Relaxed surfaces of InScZr2 (P4/mmm)

Miller indices refer to the conventional cell with roughly a = 4.5 Å, c = 4.5 Å. A slab's termination, or an adsorbate's site, needn't be the most stable one. Unless it was free, the lattice is the bulk crystal's, which may come from another functional.

A (111) slab with In4Sc12 beyond the crystal's formula (8 In, 16 Sc and 8 Zr atoms, net moment 2.7 μB), relaxed in r2SCAN:
32
Lattice="6.2831 0 0 0 11.0594 0 0 0 22.7559" pbc="T T F"
Sc 1.589 0.992 7.468
Sc 4.684 0.982 7.462
Sc 3.139 3.739 7.471
In 6.279 3.751 7.502
Sc 1.553 6.521 7.468
Sc 4.74 6.512 7.462
Sc 0.002 9.268 7.471
In 3.146 9.281 7.502
In 3.143 1.942 10.032
In 6.281 7.472 10.032
Sc 0.001 1.965 10.096
Zr 1.609 4.716 10.109
Zr 4.673 4.719 10.119
Sc 3.14 7.494 10.096
Zr 1.533 10.246 10.109
Zr 4.752 10.249 10.119
Zr 1.611 2.946 12.637
Zr 4.674 2.949 12.647
Zr 1.531 8.476 12.637
Zr 4.75 8.479 12.647
In 0.002 0.193 12.724
Sc 3.143 0.171 12.66
In 3.14 5.723 12.724
Sc 6.282 5.7 12.66
Sc 4.73 1.144 15.288
Sc 1.543 1.153 15.294
In 0.004 3.914 15.254
Sc 3.144 3.926 15.285
Sc 1.599 6.683 15.294
Sc 4.694 6.673 15.288
In 3.137 9.443 15.254
Sc 6.281 9.456 15.285

A (111) slab with In3Sc9 beyond the crystal's formula (8 In, 14 Sc and 10 Zr atoms, net moment 2.2 μB), relaxed in r2SCAN:
32
Lattice="6.2831 0 0 0 11.0594 0 0 0 22.7559" pbc="T T F"
Sc 3.209 3.756 7.446
Sc 1.578 0.981 7.486
Sc 4.72 0.979 7.526
In 0.038 3.741 7.466
Sc 1.519 6.515 7.471
In 3.095 9.29 7.483
Sc 6.211 9.254 7.509
Zr 4.69 6.506 7.679
In 3.135 1.954 10.03
Sc 0.006 1.982 10.108
Zr 4.718 4.697 10.069
Zr 1.635 4.756 10.05
In 0.007 7.493 10.084
Sc 3.135 7.528 10.101
Zr 1.527 10.272 10.103
Zr 4.733 10.25 10.086
Sc 3.128 0.154 12.649
Sc 0.006 5.668 12.647
In 0.002 0.174 12.723
Zr 1.614 2.92 12.658
Zr 4.687 2.951 12.684
In 3.132 5.695 12.675
Zr 1.508 8.429 12.707
Zr 4.702 8.488 12.686
Zr 4.737 6.689 15.069
Sc 1.555 1.162 15.244
Sc 4.704 1.159 15.206
In 0.056 3.913 15.267
Sc 3.235 3.947 15.295
Sc 1.626 6.677 15.275
Sc 6.214 9.444 15.327
In 3.099 9.452 15.285

A (111) slab with In2Sc6 beyond the crystal's formula (8 In, 12 Sc and 12 Zr atoms, net moment 5.2 μB), relaxed in r2SCAN:
32
Lattice="6.2831 0 0 0 11.0594 0 0 0 22.7559" pbc="T T F"
Sc 6.282 9.209 7.449
Sc 1.571 0.961 7.532
Sc 4.712 0.961 7.531
In 0.001 3.731 7.471
Sc 3.142 3.788 7.478
In 3.141 9.279 7.479
Zr 1.502 6.502 7.608
Zr 4.78 6.504 7.608
In 3.142 1.974 10.035
Zr 1.57 4.758 10.05
Zr 4.713 4.757 10.049
Sc 0.001 1.96 10.11
In 0 7.512 10.106
Sc 3.141 7.512 10.075
Zr 1.553 10.25 10.073
Zr 4.732 10.251 10.073
Sc 3.143 0.175 12.646
In 3.141 5.683 12.65
In 0 0.162 12.721
Zr 1.591 2.944 12.683
Zr 4.694 2.945 12.682
Sc 6.282 5.683 12.681
Zr 1.571 8.438 12.707
Zr 4.711 8.436 12.706
Zr 1.638 6.691 15.148
Zr 4.644 6.692 15.148
Sc 1.57 1.174 15.225
Sc 4.713 1.175 15.224
In 6.282 3.916 15.277
Sc 3.141 3.986 15.307
Sc 0.001 9.407 15.278
In 3.142 9.464 15.285

A (111) slab (8 In, 8 Sc and 16 Zr atoms), relaxed in r2SCAN:
32
Lattice="6.2831 0 0 0 11.0594 0 0 0 22.7559" pbc="T T F"
Sc 3.142 3.684 7.371
Sc 0 9.213 7.371
In 0 3.719 7.479
In 3.142 9.248 7.479
Zr 1.583 0.955 7.614
Zr 4.701 0.955 7.614
Zr 1.559 6.485 7.614
Zr 4.724 6.485 7.614
Zr 1.595 4.75 10.023
Zr 4.689 4.75 10.023
Zr 1.547 10.28 10.023
Zr 4.736 10.28 10.023
Sc 0 2.006 10.129
In 3.142 1.978 10.074
In 0 7.507 10.074
Sc 3.142 7.536 10.129
Sc 3.142 0.129 12.627
Sc 0 5.659 12.627
In 0 0.158 12.682
Zr 1.595 2.915 12.733
Zr 4.689 2.915 12.733
In 3.142 5.687 12.682
Zr 1.547 8.445 12.733
Zr 4.736 8.445 12.733
Zr 1.559 1.18 15.142
Zr 4.724 1.18 15.142
Zr 1.583 6.71 15.142
Zr 4.701 6.71 15.142
In 0 3.947 15.277
In 3.142 9.476 15.277
Sc 3.142 3.981 15.385
Sc 0 9.511 15.385

A (111) slab with In2Zr6 beyond the crystal's formula (16 In, 14 Sc and 34 Zr atoms, net moment 15.9 μB), relaxed in r2SCAN:
64
Lattice="6.2831 0 0 0 22.1187 0 0 0 22.7559" pbc="T T F"
Sc 3.141 3.646 7.403
In 0 3.731 7.445
Sc 0.003 9.21 7.423
In 6.281 14.778 7.387
Sc 0.001 20.215 7.395
In 3.142 20.306 7.419
In 3.142 9.277 7.471
Zr 1.568 0.964 7.649
Zr 4.714 0.965 7.648
Zr 3.139 14.695 7.557
Zr 1.548 17.514 7.602
Zr 4.737 17.516 7.601
Zr 1.579 6.516 7.653
Zr 4.707 6.519 7.652
Zr 1.59 12.084 7.662
Zr 4.689 12.087 7.659
Zr 1.599 4.75 10.009
Zr 4.683 4.751 10.008
Zr 1.55 10.269 10.038
Zr 4.734 10.271 10.034
Zr 1.59 15.773 10.006
Zr 4.69 15.773 10.003
Zr 1.546 21.326 9.992
Zr 4.738 21.327 9.991
Sc 0 2.038 10.143
In 3.142 1.985 10.086
In 0.001 7.515 10.099
Sc 3.142 7.565 10.147
In 3.141 13.014 10.142
Sc 6.282 13.077 10.123
In 0 18.554 10.062
Sc 3.141 18.596 10.079
Sc 3.141 0.1 12.609
Sc 0 5.627 12.612
Sc 0.001 16.707 12.633
In 3.142 16.77 12.614
In -0.001 0.15 12.657
Zr 1.6 2.914 12.748
Zr 4.684 2.915 12.747
In 3.141 5.68 12.67
In 0 11.23 12.694
Sc 3.142 11.187 12.677
Zr 4.693 14.011 12.75
Zr 1.549 19.513 12.722
Zr 4.733 19.514 12.718
Zr 1.545 8.457 12.765
Zr 4.737 8.458 12.763
Zr 1.593 14.01 12.753
Zr 1.576 1.146 15.104
Zr 4.704 1.149 15.103
Zr 1.569 6.7 15.108
Zr 4.715 6.701 15.107
Zr 1.594 17.696 15.097
Zr 4.693 17.7 15.094
Zr 1.546 12.268 15.155
Zr 4.735 12.27 15.154
Zr 3.144 15.089 15.199
In 0 3.934 15.311
In 3.142 9.477 15.337
In 3.141 20.507 15.285
Sc 6.28 20.573 15.332
Sc 3.142 4.019 15.353
Sc 6.282 9.569 15.361
In 0.002 15.006 15.369

A (111) slab with Sc4Zr4 beyond the crystal's formula (6 In, 10 Sc and 16 Zr atoms, net moment 3.6 μB), relaxed in r2SCAN:
32
Lattice="6.2831 0 0 0 11.0594 0 0 0 22.7559" pbc="T T F"
Sc 3.132 9.275 7.288
Sc 3.146 3.669 7.431
In 0.005 3.727 7.496
Sc 6.28 9.197 7.506
Zr 1.628 0.987 7.632
Zr 4.671 0.978 7.627
Zr 1.571 6.486 7.664
Zr 4.714 6.487 7.659
Zr 1.577 4.732 10.032
Zr 4.703 4.726 10.029
Zr 1.608 10.242 9.98
Zr 4.664 10.238 9.98
In 3.141 1.987 10.11
Sc 6.282 1.967 10.104
In 6.282 7.488 10.119
Sc 3.142 7.553 10.062
In 0 0.148 12.646
In 3.14 5.707 12.637
Sc 3.141 0.168 12.652
Sc 0 5.642 12.694
Zr 1.562 8.469 12.727
Zr 4.719 8.463 12.724
Zr 1.523 2.957 12.776
Zr 4.749 2.952 12.776
Zr 4.77 1.148 15.124
Zr 1.53 1.158 15.129
Zr 1.573 6.708 15.097
Zr 4.713 6.709 15.092
Sc 3.138 3.998 15.25
Sc 0.004 9.526 15.325
In 3.147 9.467 15.259
Sc 6.273 3.919 15.468
